Relaxed structures from a DFT study of the Si vacancy at the Lomer edge dislocation in Si (Fd-3m)

They can include metastable forms and reference structures, such as a clean host or a free molecule. Learned potentials proposed many of the starting structures, and made any amorphous part.

The defect in the dipole's cell (Si559, net moment 2 μB), relaxed in r2SCAN:
559
Lattice="19.118 -19.3038 -1.9265 19.1181 19.3038 1.9234 0 0 15.3992" pbc="T T T"
Si 29.311 -4.683 -0.216
Si 19.209 -17.245 0.002
Si 21.223 -15.865 0
Si 17.414 -15.82 0.01
Si 15.892 -11.682 0
Si 19.629 -11.738 0
Si 23.463 -11.741 0.001
Si 12.125 -11.559 0.001
Si 25.44 -10.383 0.003
Si 10.194 -10.294 0
Si 14.048 -10.295 0
Si 17.781 -10.321 0
Si 21.55 -10.346 -0.001
Si 8.274 -6.475 0
Si 12.113 -6.474 -0.001
Si 15.82 -6.313 -0.001
Si 19.519 -6.198 -0.001
Si 23.382 -6.173 -0.002
Si 27.331 -6.063 -0.035
Si 31.291 -6.064 -0.034
Si 10.193 -5.239 -0.001
Si 6.494 -5.024 0
Si 13.894 -5.024 -0.001
Si 17.568 -4.816 -0.002
Si 21.378 -4.807 -0.003
Si 25.267 -4.746 -0.008
Si 33.355 -4.747 -0.007
Si 9.004 -1.246 -0.001
Si 11.384 -1.247 0
Si 5.42 -0.765 0.001
Si 14.966 -0.764 -0.001
Si 1.558 -0.706 0.002
Si 18.829 -0.706 0.001
Si 22.69 -0.659 0.004
Si 35.932 -0.658 0.002
Si 26.561 -0.473 0.03
Si 32.063 -0.473 0.031
Si 29.312 -3.115 1.745
Si 18.852 -18.592 1.924
Si 17.59 -14.474 1.933
Si 21.397 -14.496 1.926
Si 19.539 -13.1 1.928
Si 23.396 -13.138 1.927
Si 15.825 -12.995 1.925
Si 10.194 -9.013 1.924
Si 14.048 -9.011 1.924
Si 17.779 -8.985 1.925
Si 21.548 -8.955 1.923
Si 25.443 -8.938 1.919
Si 29.312 -8.926 1.916
Si 8.263 -7.748 1.925
Si 12.124 -7.748 1.924
Si 15.891 -7.624 1.924
Si 19.622 -7.563 1.924
Si 23.464 -7.57 1.923
Si 27.371 -7.488 1.914
Si 10.193 -3.994 1.924
Si 6.585 -3.723 1.925
Si 13.803 -3.724 1.924
Si 17.382 -3.46 1.923
Si 21.205 -3.436 1.922
Si 25.15 -3.341 1.912
Si 33.474 -3.342 1.913
Si 8.505 -2.478 1.924
Si 11.882 -2.479 1.925
Si 4.991 -2.098 1.925
Si 15.396 -2.097 1.923
Si 19.189 -2.052 1.923
Si 23.043 -2.019 1.921
Si 35.58 -2.018 1.92
Si 27.04 -1.892 1.884
Si 31.584 -1.893 1.885
Si 7.942 1.895 1.925
Si 12.445 1.895 1.925
Si 3.945 2.023 1.927
Si 16.443 2.023 1.926
Si 20.297 2.059 1.927
Si 24.07 2.13 1.946
Si 34.556 2.13 1.945
Si 27.624 2.476 1.915
Si 31.001 2.475 1.915
Si 10.193 3.11 1.926
Si 6.048 3.343 1.926
Si 14.339 3.342 1.926
Si 18.282 3.439 1.926
Si 22.093 3.482 1.935
Si 25.699 3.721 1.923
Si 32.925 3.721 1.922
Si 29.313 3.992 1.922
Si 8.255 7.477 1.925
Si 12.132 7.477 1.926
Si 16.043 7.562 1.928
Si 19.878 7.566 1.926
Si 23.613 7.623 1.924
Si 27.381 7.745 1.924
Si 10.194 8.916 1.925
Si 14.065 8.92 1.93
Si 17.956 8.957 1.926
Si 21.725 8.984 1.924
Si 25.457 9.009 1.924
Si 23.685 12.992 1.924
Si 16.123 13.13 1.924
Si 19.985 13.106 1.925
Si 18.126 14.497 1.923
Si 21.936 14.487 1.924
Si 19.201 -17.25 3.849
Si 21.217 -15.868 3.849
Si 17.392 -15.843 3.848
Si 15.892 -11.681 3.849
Si 19.634 -11.731 3.849
Si 23.47 -11.73 3.849
Si 12.125 -11.557 3.849
Si 25.45 -10.365 3.849
Si 10.194 -10.293 3.849
Si 14.048 -10.294 3.849
Si 17.781 -10.32 3.849
Si 21.554 -10.34 3.849
Si 8.273 -6.474 3.849
Si 12.114 -6.473 3.849
Si 15.824 -6.311 3.849
Si 19.527 -6.195 3.848
Si 23.395 -6.163 3.846
Si 27.35 -6.028 3.83
Si 31.273 -6.028 3.83
Si 10.193 -5.239 3.849
Si 6.491 -5.024 3.849
Si 13.896 -5.024 3.849
Si 17.575 -4.816 3.848
Si 21.391 -4.806 3.847
Si 25.286 -4.734 3.841
Si 33.338 -4.735 3.842
Si 29.312 -4.565 3.777
Si 9.003 -1.246 3.849
Si 11.384 -1.246 3.85
Si 14.973 -0.765 3.849
Si 18.844 -0.709 3.849
Si 22.718 -0.667 3.848
Si 35.906 -0.667 3.846
Si 26.67 -0.553 3.834
Si 31.955 -0.553 3.834
Si 7.547 0.544 3.85
Si 12.839 0.544 3.849
Si 16.78 0.669 3.849
Si 20.653 0.712 3.848
Si 24.526 0.766 3.845
Si 34.099 0.766 3.844
Si 28.12 1.242 3.841
Si 30.503 1.241 3.841
Si 25.609 5.022 3.848
Si 33.015 5.021 3.847
Si 29.313 5.233 3.85
Si 23.681 6.31 3.849
Si 27.393 6.47 3.849
Si 31.232 6.47 3.849
Si 17.958 10.348 3.85
Si 21.727 10.319 3.849
Si 25.458 10.293 3.849
Si 14.063 10.365 3.847
Si 16.042 11.733 3.85
Si 19.883 11.74 3.85
Si 23.615 11.68 3.849
Si 12.135 11.815 3.842
Si 22.123 15.844 3.849
Si 18.3 15.868 3.848
Si 20.316 17.252 3.848
Si 5.413 -0.766 3.85
Si 1.544 -0.709 3.85
Si 3.607 0.668 3.85
Si 10.194 4.571 3.851
Si 6.171 4.74 3.851
Si 14.216 4.74 3.851
Si 18.109 4.808 3.852
Si 21.917 4.829 3.858
Si 8.232 6.034 3.852
Si 12.155 6.034 3.852
Si 16.109 6.165 3.854
Si 19.968 6.203 3.854
Si 18.852 -18.593 5.773
Si 17.59 -14.475 5.763
Si 21.398 -14.494 5.771
Si 19.539 -13.1 5.768
Si 23.398 -13.134 5.771
Si 15.825 -12.995 5.772
Si 10.194 -9.013 5.774
Si 14.049 -9.01 5.773
Si 17.782 -8.984 5.773
Si 21.553 -8.95 5.773
Si 25.452 -8.924 5.772
Si 29.312 -8.917 5.772
Si 8.262 -7.748 5.774
Si 12.125 -7.748 5.774
Si 15.892 -7.623 5.773
Si 19.625 -7.561 5.773
Si 23.47 -7.563 5.772
Si 27.38 -7.467 5.772
Si 10.193 -3.994 5.774
Si 6.583 -3.723 5.774
Si 13.804 -3.723 5.774
Si 17.386 -3.46 5.773
Si 21.213 -3.436 5.773
Si 25.163 -3.341 5.772
Si 33.461 -3.342 5.772
Si 29.312 -3.106 5.772
Si 8.505 -2.479 5.774
Si 11.882 -2.48 5.774
Si 4.987 -2.099 5.775
Si 15.399 -2.099 5.773
Si 19.195 -2.053 5.773
Si 23.054 -2.02 5.773
Si 35.569 -2.02 5.772
Si 27.057 -1.892 5.772
Si 31.567 -1.892 5.772
Si 7.94 1.894 5.775
Si 12.447 1.894 5.774
Si 3.94 2.021 5.775
Si 16.447 2.022 5.774
Si 20.305 2.054 5.774
Si 24.105 2.096 5.773
Si 34.52 2.096 5.772
Si 27.621 2.469 5.772
Si 31.003 2.468 5.772
Si 10.193 3.11 5.775
Si 6.046 3.342 5.775
Si 14.341 3.342 5.775
Si 18.288 3.437 5.775
Si 22.115 3.46 5.773
Si 25.702 3.719 5.772
Si 32.922 3.718 5.772
Si 29.312 3.983 5.772
Si 8.258 7.487 5.774
Si 12.13 7.487 5.774
Si 16.035 7.572 5.776
Si 19.873 7.572 5.774
Si 23.614 7.623 5.773
Si 27.381 7.746 5.773
Si 10.194 8.932 5.774
Si 14.056 8.938 5.776
Si 17.951 8.962 5.775
Si 21.725 8.984 5.774
Si 25.458 9.009 5.773
Si 23.682 12.993 5.773
Si 16.111 13.14 5.772
Si 19.978 13.109 5.774
Si 18.114 14.498 5.773
Si 21.93 14.487 5.773
Si 19.209 -17.245 7.694
Si 21.223 -15.866 7.695
Si 17.413 -15.821 7.686
Si 15.893 -11.682 7.697
Si 19.63 -11.737 7.695
Si 23.469 -11.732 7.695
Si 12.126 -11.559 7.697
Si 25.449 -10.366 7.694
Si 10.194 -10.294 7.698
Si 14.049 -10.295 7.697
Si 17.782 -10.321 7.697
Si 21.552 -10.344 7.695
Si 8.273 -6.474 7.699
Si 12.114 -6.473 7.698
Si 15.824 -6.311 7.698
Si 19.527 -6.195 7.697
Si 23.395 -6.163 7.699
Si 27.351 -6.028 7.714
Si 31.273 -6.028 7.715
Si 10.193 -5.239 7.699
Si 6.491 -5.024 7.699
Si 13.896 -5.025 7.698
Si 17.575 -4.816 7.698
Si 21.391 -4.806 7.698
Si 25.286 -4.734 7.703
Si 33.338 -4.735 7.703
Si 9.003 -1.246 7.698
Si 11.384 -1.247 7.699
Si 5.413 -0.766 7.699
Si 14.973 -0.766 7.697
Si 1.543 -0.709 7.699
Si 18.844 -0.709 7.698
Si 22.718 -0.667 7.698
Si 35.906 -0.667 7.697
Si 26.67 -0.553 7.71
Si 31.955 -0.553 7.711
Si 7.547 0.544 7.699
Si 12.839 0.544 7.698
Si 3.607 0.668 7.699
Si 16.78 0.668 7.698
Si 20.653 0.711 7.698
Si 24.526 0.766 7.7
Si 34.099 0.766 7.7
Si 28.12 1.242 7.703
Si 30.503 1.241 7.704
Si 10.194 4.574 7.698
Si 6.172 4.743 7.698
Si 14.215 4.742 7.698
Si 18.108 4.81 7.697
Si 21.917 4.829 7.688
Si 25.609 5.021 7.697
Si 33.015 5.021 7.697
Si 29.313 5.233 7.695
Si 8.233 6.039 7.698
Si 12.154 6.038 7.698
Si 16.107 6.169 7.698
Si 19.968 6.203 7.694
Si 23.681 6.309 7.697
Si 27.393 6.469 7.696
Si 31.232 6.47 7.695
Si 21.724 10.321 7.697
Si 25.457 10.293 7.697
Si 14.054 10.379 7.699
Si 17.953 10.352 7.699
Si 16.036 11.74 7.699
Si 19.88 11.742 7.698
Si 23.614 11.681 7.697
Si 12.125 11.836 7.699
Si 22.119 15.843 7.698
Si 18.292 15.868 7.698
Si 20.31 17.251 7.698
Si 29.312 -4.565 7.768
Si 18.869 -18.587 9.621
Si 17.589 -14.476 9.619
Si 21.397 -14.496 9.62
Si 19.538 -13.101 9.62
Si 23.396 -13.138 9.618
Si 15.827 -12.993 9.622
Si 10.194 -9.014 9.623
Si 14.048 -9.012 9.622
Si 17.779 -8.986 9.622
Si 21.547 -8.956 9.62
Si 25.443 -8.939 9.624
Si 29.312 -8.927 9.629
Si 8.263 -7.749 9.623
Si 12.124 -7.749 9.623
Si 15.89 -7.625 9.622
Si 19.622 -7.564 9.621
Si 23.463 -7.571 9.621
Si 27.37 -7.489 9.629
Si 10.193 -3.994 9.624
Si 6.585 -3.724 9.623
Si 13.803 -3.724 9.623
Si 17.382 -3.46 9.622
Si 21.205 -3.436 9.623
Si 25.15 -3.341 9.632
Si 33.474 -3.342 9.632
Si 8.506 -2.479 9.623
Si 11.882 -2.48 9.623
Si 4.991 -2.099 9.624
Si 15.396 -2.098 9.623
Si 19.189 -2.052 9.623
Si 23.043 -2.019 9.625
Si 35.58 -2.019 9.624
Si 7.942 1.895 9.622
Si 12.445 1.895 9.622
Si 3.945 2.023 9.622
Si 16.442 2.023 9.621
Si 20.297 2.059 9.619
Si 24.07 2.13 9.599
Si 34.555 2.13 9.598
Si 27.624 2.476 9.629
Si 31.001 2.475 9.63
Si 10.193 3.11 9.622
Si 6.048 3.344 9.622
Si 14.338 3.343 9.622
Si 18.283 3.438 9.621
Si 22.093 3.482 9.612
Si 25.699 3.721 9.622
Si 32.925 3.72 9.622
Si 29.313 3.992 9.622
Si 8.258 7.487 9.623
Si 12.13 7.487 9.623
Si 16.036 7.572 9.622
Si 19.876 7.566 9.62
Si 23.613 7.622 9.621
Si 27.381 7.745 9.62
Si 10.194 8.932 9.623
Si 14.056 8.938 9.621
Si 17.954 8.959 9.621
Si 21.724 8.984 9.621
Si 25.457 9.008 9.621
Si 23.682 12.993 9.622
Si 16.111 13.14 9.626
Si 19.978 13.109 9.623
Si 18.114 14.498 9.624
Si 21.93 14.487 9.623
Si 27.04 -1.892 9.66
Si 31.584 -1.893 9.66
Si 29.313 -3.115 9.799
Si 19.209 -17.245 11.547
Si 21.223 -15.864 11.546
Si 17.409 -15.825 11.547
Si 15.893 -11.681 11.548
Si 19.629 -11.737 11.547
Si 23.463 -11.741 11.544
Si 12.126 -11.558 11.548
Si 25.44 -10.384 11.542
Si 10.194 -10.294 11.548
Si 14.049 -10.295 11.548
Si 17.781 -10.32 11.547
Si 21.55 -10.346 11.546
Si 8.274 -6.476 11.548
Si 12.113 -6.475 11.548
Si 15.82 -6.314 11.547
Si 19.519 -6.198 11.546
Si 23.382 -6.174 11.546
Si 10.193 -5.24 11.548
Si 6.494 -5.025 11.548
Si 13.894 -5.025 11.548
Si 17.568 -4.817 11.547
Si 21.378 -4.808 11.548
Si 9.004 -1.246 11.547
Si 11.384 -1.247 11.548
Si 5.42 -0.765 11.548
Si 14.966 -0.764 11.546
Si 1.558 -0.706 11.547
Si 18.829 -0.706 11.545
Si 22.69 -0.659 11.542
Si 35.932 -0.659 11.541
Si 26.561 -0.473 11.514
Si 32.063 -0.474 11.514
Si 7.551 0.545 11.547
Si 12.836 0.546 11.547
Si 3.616 0.671 11.547
Si 16.771 0.671 11.546
Si 20.636 0.717 11.545
Si 24.462 0.819 11.523
Si 34.161 0.819 11.522
Si 10.194 4.571 11.546
Si 6.171 4.74 11.546
Si 14.216 4.74 11.547
Si 18.109 4.808 11.545
Si 21.918 4.828 11.544
Si 25.606 5.024 11.546
Si 33.017 5.024 11.546
Si 29.312 5.24 11.546
Si 8.232 6.034 11.546
Si 12.155 6.034 11.546
Si 16.109 6.165 11.544
Si 19.968 6.202 11.546
Si 23.679 6.312 11.547
Si 27.39 6.472 11.546
Si 31.234 6.472 11.546
Si 17.959 10.346 11.547
Si 21.726 10.318 11.546
Si 25.458 10.291 11.546
Si 16.043 11.732 11.547
Si 19.883 11.74 11.547
Si 23.615 11.679 11.546
Si 22.123 15.843 11.548
Si 18.3 15.868 11.549
Si 20.316 17.252 11.548
Si 27.332 -6.063 11.579
Si 31.292 -6.064 11.58
Si 25.267 -4.747 11.551
Si 33.356 -4.748 11.552
Si 28.115 1.237 11.555
Si 30.508 1.237 11.556
Si 14.063 10.365 11.551
Si 12.135 11.815 11.557
Si 29.312 -4.683 11.76
Si 18.869 -18.587 13.475
Si 17.589 -14.476 13.476
Si 21.397 -14.496 13.473
Si 19.538 -13.101 13.473
Si 23.396 -13.139 13.472
Si 15.827 -12.992 13.474
Si 10.194 -9.014 13.474
Si 14.047 -9.012 13.473
Si 17.778 -8.986 13.473
Si 21.544 -8.958 13.472
Si 25.425 -8.965 13.472
Si 29.312 -8.943 13.472
Si 8.263 -7.749 13.474
Si 12.124 -7.749 13.473
Si 15.889 -7.624 13.473
Si 19.62 -7.564 13.472
Si 23.46 -7.576 13.472
Si 27.344 -7.535 13.472
Si 10.194 -3.995 13.473
Si 6.592 -3.725 13.474
Si 13.796 -3.725 13.473
Si 17.361 -3.462 13.472
Si 21.149 -3.441 13.472
Si 25.013 -3.36 13.472
Si 33.61 -3.361 13.472
Si 8.509 -2.479 13.473
Si 11.879 -2.479 13.474
Si 5.004 -2.097 13.474
Si 15.384 -2.097 13.472
Si 19.157 -2.049 13.472
Si 22.964 -2.016 13.472
Si 35.659 -2.016 13.471
Si 26.655 -1.73 13.472
Si 31.97 -1.729 13.472
Si 7.942 1.895 13.473
Si 12.445 1.895 13.473
Si 3.945 2.023 13.473
Si 16.442 2.023 13.473
Si 20.297 2.059 13.472
Si 24.076 2.124 13.472
Si 34.547 2.125 13.471
Si 27.624 2.482 13.472
Si 31 2.482 13.472
Si 10.193 3.11 13.473
Si 6.048 3.343 13.472
Si 14.339 3.343 13.473
Si 18.282 3.44 13.472
Si 22.097 3.479 13.473
Si 25.698 3.724 13.472
Si 32.926 3.724 13.472
Si 29.312 3.997 13.472
Si 8.255 7.477 13.472
Si 12.132 7.477 13.472
Si 16.042 7.562 13.47
Si 19.877 7.566 13.472
Si 23.613 7.623 13.472
Si 27.38 7.746 13.472
Si 10.194 8.916 13.473
Si 14.065 8.92 13.469
Si 17.955 8.957 13.472
Si 21.724 8.984 13.472
Si 25.457 9.009 13.472
Si 23.686 12.991 13.472
Si 16.124 13.129 13.473
Si 19.985 13.106 13.472
Si 18.126 14.497 13.474
Si 21.936 14.487 13.473
Si 7.551 0.546 15.399
Si 12.836 0.546 15.399
Si 3.616 0.671 15.4
Si 16.771 0.671 15.399
Si 20.635 0.717 15.4
Si 24.462 0.819 15.422
Si 34.162 0.819 15.421
Si 28.115 1.237 15.389
Si 30.508 1.237 15.389
Si 10.194 4.57 15.399
Si 6.171 4.739 15.399
Si 14.217 4.738 15.399
Si 18.109 4.808 15.399
Si 21.918 4.828 15.401
Si 25.607 5.024 15.398
Si 33.017 5.024 15.397
Si 29.312 5.24 15.398
Si 8.232 6.032 15.398
Si 12.156 6.032 15.399
Si 16.109 6.165 15.399
Si 19.969 6.202 15.399
Si 23.679 6.312 15.398
Si 27.39 6.472 15.398
Si 31.234 6.472 15.397
Si 14.08 10.338 15.399
Si 17.962 10.345 15.399
Si 21.728 10.318 15.398
Si 25.458 10.292 15.398
Si 16.045 11.727 15.399
Si 19.885 11.74 15.398
Si 23.616 11.68 15.398
Si 12.161 11.768 15.399
Si 22.145 15.841 15.398
Si 18.357 15.864 15.398
Si 20.349 17.255 15.398
